Relaxed structures: Fm-3m ZrN(100) on Fd-3m Gd2Ti2O7(100)

5 cells of ZrN(100) on 1 of Gd2Ti2O7(100), with [031] along [011]; the film is strained by −1.1% and −1.1% in the plane and +0.6% along its normal. The learned potential PET-MAD placed the film on the substrate, for up to three pairs of terminations. DFT then relaxed up to 6 Å on each side of the interface, with the rest of the substrate held and the rest of the film rigid, and the same atoms of each slab alone.

The interface (16 Gd, 30 N, 56 O, 16 Ti and 30 Zr atoms), relaxed in r2SCAN+rVV10:
148
Lattice="7.1646 0 0 0 7.1646 0 0 0 50.4" pbc="T T F"
O 5.03 2.014 7.268
O 5.033 5.145 7.264
Ti 4.949 3.58 8.172
Gd 5.477 7.16 8.182
O 3.422 3.583 9.3
O 3.854 -0.001 9.514
O 5.863 2.287 9.584
O 5.864 4.877 9.581
O 7.136 7.164 10.011
Gd 3.678 1.801 10.678
Gd 3.675 5.367 10.68
Ti 6.974 1.732 10.859
Ti 6.972 5.425 10.862
O 0.037 3.582 11.636
O 1.577 1.48 11.799
O 1.576 5.686 11.8
O 5.633 1.466 12.045
O 3.62 3.581 12.043
O 5.631 5.698 12.045
O 3.606 7.163 12.557
Ti 1.885 0 13.147
Gd 1.781 3.582 13.169
Gd 5.349 3.583 13.288
Ti 5.394 0 13.39
O 0 0 14.037
O 2.122 1.461 14.505
O 5.043 1.461 14.505
O 0 3.582 14.505
O 2.122 5.704 14.505
O 5.043 5.704 14.505
O 3.582 3.582 14.972
Gd 0 1.791 15.771
Ti 3.582 1.791 15.771
Gd 0 5.373 15.771
Ti 3.582 5.373 15.771
O 3.582 0 16.57
O 0 0 17.038
O 2.122 2.122 17.038
O 5.043 2.122 17.038
O 2.122 5.043 17.038
O 5.043 5.043 17.038
O 0 3.582 17.505
Gd 1.791 0 18.304
Gd 5.373 0 18.304
Ti 1.791 3.582 18.304
Ti 5.373 3.582 18.304
O 3.582 3.582 19.103
O 3.582 0 19.571
O 1.461 2.122 19.571
O 5.704 2.122 19.571
O 1.461 5.043 19.571
O 5.704 5.043 19.571
O 0 0 20.038
Ti 0 1.791 20.837
Gd 3.582 1.791 20.837
Ti 0 5.373 20.837
Gd 3.582 5.373 20.837
O 0 3.582 21.636
O 1.461 1.461 22.104
O 5.704 1.461 22.104
O 3.582 3.582 22.104
O 1.461 5.704 22.104
O 5.704 5.704 22.104
O 3.582 0 22.571
Ti 1.718 0.004 23.232
Ti 5.428 0.014 23.341
Gd 1.748 3.601 23.298
Gd 5.382 3.572 23.434
O 0.024 0.007 24.215
O 2.092 1.486 24.547
O 0.052 3.613 24.638
O 2.058 5.704 24.648
O 5.178 1.558 24.805
O 5.171 5.644 24.834
O 3.593 3.605 25.016
Ti 3.471 1.751 25.685
Ti 3.492 5.441 25.724
Gd 0.163 1.758 25.9
Gd 0.053 5.468 25.899
O 3.635 0.034 26.592
O 2.267 2.223 27.035
O 0.352 0.019 27.261
O 2.55 4.933 27.261
O 7.157 3.595 27.404
Ti 1.567 3.651 28.289
Gd 2.16 0.059 28.375
O 1.292 5.168 29.423
O 2.01 2.217 29.472
Zr 1.042 5.16 31.439
Zr 2.472 2.289 31.48
N 1.757 0.132 31.578
N 4.637 1.587 31.583
N 3.216 4.429 31.649
N 6.06 5.868 31.606
Zr 6.777 0.86 31.701
N 0.298 3.018 31.676
Zr 5.342 3.718 31.701
Zr 3.934 6.582 31.699
N 2.473 2.279 33.839
N 1.048 5.166 33.841
N 3.921 6.581 33.844
Zr 1.763 0.137 33.906
N 6.764 0.872 33.858
Zr 4.602 1.582 33.93
Zr 0.355 3.022 33.933
N 5.341 3.729 33.856
Zr 3.163 4.434 33.932
Zr 6.083 5.866 33.937
N 1.757 0.145 36.202
Zr 6.772 0.862 36.202
N 4.623 1.578 36.202
Zr 2.474 2.295 36.202
N 0.324 3.011 36.202
Zr 5.339 3.727 36.202
N 3.19 4.444 36.202
Zr 1.041 5.16 36.202
N 6.056 5.877 36.202
Zr 3.906 6.593 36.202
Zr 1.757 0.145 38.505
N 6.772 0.862 38.505
Zr 4.623 1.578 38.505
N 2.474 2.295 38.505
Zr 0.324 3.011 38.505
N 5.339 3.727 38.505
Zr 3.19 4.444 38.505
N 1.041 5.16 38.505
Zr 6.056 5.877 38.505
N 3.906 6.593 38.505
N 1.758 0.144 40.822
Zr 6.771 0.86 40.789
N 4.623 1.577 40.822
Zr 2.472 2.293 40.789
N 0.325 3.01 40.822
Zr 5.338 3.726 40.789
N 3.19 4.443 40.822
Zr 1.039 5.159 40.789
N 6.056 5.876 40.822
Zr 3.905 6.592 40.789
Zr 1.757 0.146 42.983
Zr 4.623 1.579 42.983
Zr 0.324 3.012 42.983
Zr 3.19 4.445 42.983
Zr 6.056 5.878 42.983
N 6.774 0.863 43.194
N 2.475 2.296 43.194
N 5.341 3.729 43.194
N 1.042 5.162 43.194
N 3.908 6.595 43.194

The strained slab of Fm-3m ZrN(100) alone (30 N and 30 Zr atoms), relaxed in r2SCAN+rVV10:
60
Lattice="7.1646 0 0 0 7.1646 0 0 0 25.6" pbc="T T F"
N 1.717 0.184 7.008
N 4.582 1.617 7.008
N 0.284 3.05 7.008
N 3.15 4.483 7.008
N 6.015 5.916 7.008
Zr 6.732 0.901 7.158
Zr 2.433 2.334 7.158
Zr 5.299 3.767 7.158
Zr 1 5.2 7.158
Zr 3.866 6.633 7.158
N 6.732 0.901 9.319
N 2.433 2.334 9.319
N 5.299 3.767 9.319
N 1 5.2 9.319
N 3.866 6.633 9.319
Zr 1.717 0.184 9.381
Zr 4.582 1.617 9.381
Zr 0.284 3.05 9.381
Zr 3.15 4.483 9.381
Zr 6.015 5.916 9.381
N 1.717 0.184 11.649
Zr 6.732 0.901 11.649
N 4.582 1.617 11.649
Zr 2.433 2.334 11.649
N 0.284 3.05 11.649
Zr 5.299 3.767 11.649
N 3.15 4.483 11.649
Zr 1 5.2 11.649
N 6.015 5.916 11.649
Zr 3.866 6.633 11.649
Zr 1.717 0.184 13.952
N 6.732 0.901 13.952
Zr 4.582 1.617 13.952
N 2.433 2.334 13.952
Zr 0.284 3.05 13.952
N 5.299 3.767 13.952
Zr 3.15 4.483 13.952
N 1 5.2 13.952
Zr 6.015 5.916 13.952
N 3.866 6.633 13.952
Zr 6.731 0.9 16.236
Zr 2.432 2.333 16.236
Zr 5.298 3.766 16.236
Zr 0.999 5.198 16.236
Zr 3.865 6.631 16.236
N 1.717 0.184 16.268
N 4.583 1.617 16.268
N 0.284 3.05 16.268
N 3.15 4.483 16.268
N 6.016 5.915 16.268
Zr 1.717 0.185 18.43
Zr 4.583 1.618 18.43
Zr 0.284 3.051 18.43
Zr 3.15 4.484 18.43
Zr 6.016 5.917 18.43
N 6.733 0.902 18.641
N 2.435 2.335 18.641
N 5.301 3.768 18.641
N 1.002 5.201 18.641
N 3.868 6.634 18.641

The interface (16 Gd, 30 N, 56 O, 16 Ti and 30 Zr atoms), relaxed in r2SCAN+rVV10:
148
Lattice="7.1646 0 0 0 7.1646 0 0 0 50.4" pbc="T T F"
O 5.513 2.291 7.416
Gd 5.752 0.437 8.668
Ti 5.379 3.554 8.67
O 6.356 5.143 9.153
O 3.74 3.996 9.271
O 3.885 0.129 9.57
O 1.278 2.473 9.695
O 5.597 2.273 9.944
O 0.008 0.127 10.3
Gd 3.258 2.054 10.533
Ti 7.054 5.514 10.926
Gd 3.554 5.621 10.93
Ti 0.162 1.99 10.976
O 0 3.735 11.827
O 1.519 5.792 11.898
O 5.591 5.749 11.96
O 3.566 3.656 12.085
O 1.574 1.573 12.155
O 5.838 1.506 12.31
O 3.573 7.155 12.703
Ti 1.835 0.036 13.42
Ti 5.386 0.123 13.398
Gd 5.361 3.546 13.356
Gd 1.836 3.604 13.42
O 0 0 14.185
O 2.122 1.461 14.652
O 5.043 1.461 14.652
O 0 3.582 14.652
O 2.122 5.704 14.652
O 5.043 5.704 14.652
O 3.582 3.582 15.12
Gd 0 1.791 15.919
Ti 3.582 1.791 15.919
Gd 0 5.373 15.919
Ti 3.582 5.373 15.919
O 3.582 0 16.718
O 0 0 17.185
O 2.122 2.122 17.185
O 5.043 2.122 17.185
O 2.122 5.043 17.185
O 5.043 5.043 17.185
O 0 3.582 17.653
Gd 1.791 0 18.452
Gd 5.373 0 18.452
Ti 1.791 3.582 18.452
Ti 5.373 3.582 18.452
O 3.582 3.582 19.251
O 3.582 0 19.719
O 1.461 2.122 19.719
O 5.704 2.122 19.719
O 1.461 5.043 19.719
O 5.704 5.043 19.719
O 0 0 20.186
Ti 0 1.791 20.985
Gd 3.582 1.791 20.985
Ti 0 5.373 20.985
Gd 3.582 5.373 20.985
O 0 3.582 21.784
O 1.461 1.461 22.252
O 5.704 1.461 22.252
O 3.582 3.582 22.252
O 1.461 5.704 22.252
O 5.704 5.704 22.252
O 3.582 0 22.719
Gd 5.419 3.579 23.503
Ti 1.778 7.061 23.501
Ti 5.391 7.136 23.467
Gd 1.773 3.654 23.557
O 7.149 7.14 24.255
O 2.26 5.705 24.62
O 5.126 5.628 24.768
O 2.009 1.46 24.9
O 7.156 3.558 24.88
O 5.099 1.421 24.953
O 3.592 3.477 25.123
Ti 3.479 1.685 25.928
Gd 7.134 1.564 25.977
Ti 3.725 5.229 25.968
Gd 6.839 5.227 26.383
O 3.586 7.104 26.611
O 2.001 4.91 26.98
O 4.843 4.832 27.297
O 0.348 7.118 27.442
O 2.779 2.096 27.711
O 0.089 3.212 27.689
Ti 1.752 3.582 28.177
Gd 2.257 6.866 28.369
O 1.911 4.897 29.445
N 2.614 7.132 31.273
N 5.484 1.383 31.426
Zr 0.442 0.672 31.532
Zr 3.343 2.103 31.532
N 1.174 2.808 31.453
Zr 6.201 3.535 31.541
N 4.069 4.239 31.489
Zr 1.893 4.964 31.475
N 6.89 5.68 31.481
Zr 4.765 6.383 31.544
N 0.466 0.668 33.696
N 3.328 2.087 33.691
N 6.191 3.527 33.71
N 4.771 6.391 33.709
Zr 2.607 7.099 33.744
Zr 5.479 1.375 33.794
Zr 1.188 2.815 33.788
Zr 4.043 4.246 33.797
N 1.901 4.953 33.762
Zr 6.923 5.674 33.797
Zr 0.467 0.657 36.055
N 5.482 1.373 36.055
Zr 3.333 2.09 36.055
N 1.183 2.806 36.055
Zr 6.198 3.523 36.055
N 4.049 4.239 36.055
Zr 1.9 4.955 36.055
N 6.915 5.672 36.055
Zr 4.766 6.388 36.055
N 2.616 7.105 36.055
N 0.467 0.657 38.358
Zr 5.482 1.373 38.358
N 3.333 2.09 38.358
Zr 1.183 2.806 38.358
N 6.198 3.523 38.358
Zr 4.049 4.239 38.358
N 1.9 4.955 38.358
Zr 6.915 5.672 38.358
N 4.766 6.388 38.358
Zr 2.616 7.105 38.358
Zr 0.466 0.655 40.642
Zr 3.331 2.088 40.642
Zr 6.197 3.521 40.642
Zr 1.899 4.954 40.642
Zr 4.764 6.387 40.642
N 5.482 1.373 40.675
N 1.184 2.805 40.675
N 4.05 4.238 40.675
N 6.915 5.671 40.675
N 2.617 7.104 40.675
Zr 5.482 1.374 42.836
Zr 1.184 2.807 42.836
Zr 4.049 4.24 42.836
Zr 6.915 5.673 42.836
Zr 2.616 7.106 42.836
N 0.468 0.658 43.047
N 3.334 2.091 43.047
N 6.2 3.524 43.047
N 1.901 4.957 43.047
N 4.767 6.39 43.047
